Relaxed structures from a DFT study of these cases:
- Pt in place of one Mo atom in the top plane of the stepped Mo(321) surface
- Pt in place of one Mo atom 0.7 Å below the stepped Mo(321) surface
- Pt in place of one Mo atom 2.3 Å below the stepped Mo(321) surface
- Pt in place of one Mo atom 4.0 Å below the stepped Mo(321) surface

They can include metastable forms, forms that only their symmetry keeps from distorting, and reference structures, such as a clean host or a free molecule. Many lattices were held, and may come from another functional. Learned potentials proposed many of the starting structures, and made any amorphous part.

A slab (38 Mo and 1 Pt atoms), relaxed in rev-vdW-DF2 with the first 12 atoms held:
39
Lattice="8.1806 0 0 -3.6358 6.802 0 0 0 23.6" pbc="T T F"
Mo 0.909 1.943 5.5
Mo 3.636 1.943 5.5
Mo 6.363 1.943 5.5
Mo 0 4.373 6.341
Mo 2.727 4.373 6.341
Mo 5.454 4.373 6.341
Mo 0 0 7.183
Mo 2.727 0 7.183
Mo 5.454 0 7.183
Mo -0.909 2.429 8.025
Mo 1.818 2.429 8.025
Mo 4.545 2.429 8.025
Mo -1.85 4.843 8.813
Mo 0.874 4.848 8.808
Mo 3.604 4.839 8.805
Mo 0.884 0.465 9.679
Mo 3.607 0.465 9.685
Mo 6.335 0.465 9.684
Mo -0.009 2.906 10.514
Mo 2.707 2.917 10.535
Mo 5.438 2.901 10.514
Mo -0.9 5.338 11.401
Mo 1.825 5.342 11.385
Mo 4.552 5.351 11.375
Mo 1.831 0.968 12.23
Mo 4.554 0.962 12.214
Mo 7.296 0.953 12.239
Mo 6.325 3.372 12.965
Mo 0.882 3.399 13.077
Mo 3.625 3.4 13.05
Mo -2.742 5.775 13.928
Mo 2.707 5.818 13.932
Mo 0.014 5.885 13.935
Mo -0.019 1.377 14.618
Mo 2.674 1.457 14.633
Mo 5.415 1.489 14.612
Pt -0.983 3.837 15.384
Mo 1.824 3.838 15.397
Mo 4.432 3.86 15.409

A slab (38 Mo and 1 Pt atoms), relaxed in rev-vdW-DF2 with the first 12 atoms held:
39
Lattice="8.1806 0 0 -3.6358 6.802 0 0 0 23.6" pbc="T T F"
Mo 0.909 1.943 5.5
Mo 3.636 1.943 5.5
Mo 6.363 1.943 5.5
Mo 0 4.373 6.341
Mo 2.727 4.373 6.341
Mo 5.454 4.373 6.341
Mo 0 0 7.183
Mo 2.727 0 7.183
Mo 5.454 0 7.183
Mo -0.909 2.429 8.025
Mo 1.818 2.429 8.025
Mo 4.545 2.429 8.025
Mo -1.847 4.847 8.804
Mo 0.876 4.846 8.814
Mo 3.602 4.85 8.809
Mo 0.892 0.467 9.672
Mo 3.608 0.472 9.694
Mo 6.337 0.466 9.664
Mo -0.017 2.905 10.526
Mo 2.717 2.914 10.522
Mo 5.441 2.92 10.524
Mo -0.896 5.341 11.393
Mo 1.832 5.349 11.377
Mo 4.569 5.335 11.387
Mo 7.269 0.939 12.139
Mo 1.818 0.979 12.241
Mo 4.56 0.975 12.244
Mo 0.954 3.437 13.04
Mo 3.652 3.41 13.047
Mo -1.784 3.354 13.073
Mo -2.721 5.784 13.948
Mo 2.715 5.847 13.923
Mo -0.044 5.836 13.96
Pt -0.107 1.435 14.602
Mo 2.695 1.41 14.656
Mo 5.32 1.466 14.672
Mo 1.799 3.828 15.343
Mo -1 3.913 15.403
Mo 4.513 3.857 15.391

A slab (38 Mo and 1 Pt atoms), relaxed in rev-vdW-DF2 with the first 12 atoms held:
39
Lattice="8.1806 0 0 -3.6358 6.802 0 0 0 23.6" pbc="T T F"
Mo 0.909 1.943 5.5
Mo 3.636 1.943 5.5
Mo 6.363 1.943 5.5
Mo 0 4.373 6.341
Mo 2.727 4.373 6.341
Mo 5.454 4.373 6.341
Mo 0 0 7.183
Mo 2.727 0 7.183
Mo 5.454 0 7.183
Mo -0.909 2.429 8.025
Mo 1.818 2.429 8.025
Mo 4.545 2.429 8.025
Mo -1.844 4.849 8.814
Mo 0.882 4.845 8.804
Mo 3.61 4.848 8.814
Mo 0.883 0.474 9.676
Mo 3.621 0.484 9.663
Mo 6.35 0.454 9.691
Mo 2.713 2.908 10.524
Mo 5.426 2.904 10.471
Mo -0.02 2.918 10.553
Mo -0.867 5.405 11.334
Mo 1.84 5.339 11.387
Mo 4.592 5.303 11.409
Mo 7.303 0.921 12.218
Mo 1.839 0.96 12.229
Mo 4.582 1.008 12.243
Pt -1.789 3.419 12.946
Mo 0.939 3.406 13.068
Mo 3.636 3.388 13.08
Mo -0.05 5.78 13.922
Mo 2.703 5.833 13.943
Mo -2.772 5.845 13.957
Mo 2.649 1.393 14.649
Mo -0.137 1.555 14.596
Mo 5.329 1.408 14.671
Mo 1.821 3.847 15.404
Mo 4.512 3.846 15.355
Mo -0.859 3.897 15.478

A slab (38 Mo and 1 Pt atoms), relaxed in rev-vdW-DF2 with the first 12 atoms held:
39
Lattice="8.1806 0 0 -3.6358 6.802 0 0 0 23.6" pbc="T T F"
Mo 0.909 1.943 5.5
Mo 3.636 1.943 5.5
Mo 6.363 1.943 5.5
Mo 0 4.373 6.341
Mo 2.727 4.373 6.341
Mo 5.454 4.373 6.341
Mo 0 0 7.183
Mo 2.727 0 7.183
Mo 5.454 0 7.183
Mo -0.909 2.429 8.025
Mo 1.818 2.429 8.025
Mo 4.545 2.429 8.025
Mo 0.869 4.839 8.805
Mo 3.587 4.837 8.793
Mo -1.869 4.852 8.832
Mo 6.357 0.435 9.696
Mo 0.897 0.508 9.655
Mo 3.608 0.466 9.672
Mo -0.023 2.907 10.519
Mo 2.72 2.929 10.537
Mo 5.432 2.87 10.493
Mo -0.859 5.335 11.363
Mo 1.798 5.345 11.379
Pt 4.597 5.35 11.435
Mo 1.782 0.915 12.218
Mo 4.532 0.958 12.227
Mo 7.239 1.009 12.242
Mo 6.31 3.458 13.026
Mo 3.593 3.349 13.074
Mo 0.88 3.393 13.055
Mo -0.046 5.821 13.939
Mo 2.69 5.807 13.883
Mo -2.738 5.856 14.016
Mo 5.345 1.424 14.629
Mo -0.107 1.452 14.62
Mo 2.616 1.414 14.652
Mo -1.011 3.84 15.369
Mo 4.473 3.847 15.371
Mo 1.765 3.857 15.362
